Crystal record: La2HfN2S2 (P-6m2)

La2HfN2S2 was derived from La2ZrN2S2 (P-6m2; itself a randomly generated crystal) by replacing Zr by Hf.

r2SCAN: meta-GGA DFT (VASP), gave the structure
HSE06: hybrid DFT (VASP), at the r2SCAN geometry
PBE: plane-wave DFT (VASP), relaxed for itself

Computing times, on virtual CPUs of a shared server
Method | k-points | One run
r2SCAN (VASP) | 8×8×2 | 4.4 min on 1 CPU
PBE (VASP) | 8×8×2 | 96 s on 1 CPU
HSE06 (VASP) | 4×4×1 | 3.8 min on 1 CPU
One run is the wall time to compute the 7-atom cell from scratch, at fixed geometry with those k-points, plus any analysis of its bands, orbitals and charges, which differs between methods.

A machine-learned potential finds that this structure, once disturbed, distorts and gains at least 55 meV per atom. The formation energy's elemental references include the S8 molecule.

The crystal is hexagonal (P-6m2). Its primitive cell in extended XYZ format, in Å:
7
Lattice="3.6878 0 0 -1.8439 3.1938 0 0 0 12.0154" pbc="T T T"
N 0 0 0
N 1.844 1.065 6.008
S 0 0 8.61
S 0 0 3.406
Hf 0 0 6.008
La 0 2.129 1.582
La 0 2.129 10.433

Hf has 3 N at 2.13 and 2 S at 2.60 Å.

At 0 K, the machine-learned potential PET-MAD-S 1.6 finds it unstable against strain.

Property | r2SCAN | HSE06 | PBE
Band gap (eV) | 0.43 | 0.92 | 0.21
Formation energy (eV/atom) | −1.676 | n/a | −1.405
Volume per atom (Å³) | 20.22 | n/a | 20.41
Harmonic-mean electron mass (m_e) | 0.304 | n/a | n/a
Harmonic-mean hole mass (m_e) | 0.29 | n/a | n/a

In r2SCAN the gap is direct; the valence edge is mainly N p and S p; the conduction edge is mainly La d. LDA in the program GPAW has no result, as it didn't converge within the allowed steps. mBJ in the program VASP has no result, as it failed a test of convergence.